Relaxed crystal structures

Ti3AlN (P63/mmc), relaxed in PBE:
{"group": "P6_3/mmc", "cell": {"a": 5.777, "c": 4.92}, "sites": [["Al", "2c", "1/3", "2/3", 0.25], ["Ti", "6h", 0.835, 0.67, 0.25], ["N", "2a", 0, 0, 0]]}

Zr3SnN (P63/mmc), relaxed in PBE:
{"group": "P6_3/mmc", "cell": {"a": 6.412, "c": 5.248}, "sites": [["Sn", "2c", "1/3", "2/3", 0.25], ["Zr", "6h", 0.8375, 0.675, 0.25], ["N", "2a", 0, 0, 0]]}

LiCa3N (P63/mmc), relaxed in r2SCAN+rVV10:
{"group": "P6_3/mmc", "cell": {"a": 7.204, "c": 6.167}, "sites": [["Li", "2c", "1/3", "2/3", 0.25], ["Ca", "6h", 0.8536, 0.7072, 0.25], ["N", "2a", 0, 0, 0]]}

NaMg3N (P63/mmc), relaxed in r2SCAN+rVV10:
{"group": "P6_3/mmc", "cell": {"a": 6.347, "c": 5.627}, "sites": [["Na", "2c", "1/3", "2/3", 0.25], ["Mg", "6h", 0.8523, 0.7046, 0.25], ["N", "2a", 0, 0, 0]]}

Ca3AlN (P63/mmc), relaxed in PBE:
{"group": "P6_3/mmc", "cell": {"a": 6.951, "c": 6.038}, "sites": [["Al", "2c", "1/3", "2/3", 0.25], ["Ca", "6h", 0.8484, 0.6968, 0.25], ["N", "2a", 0, 0, 0]]}
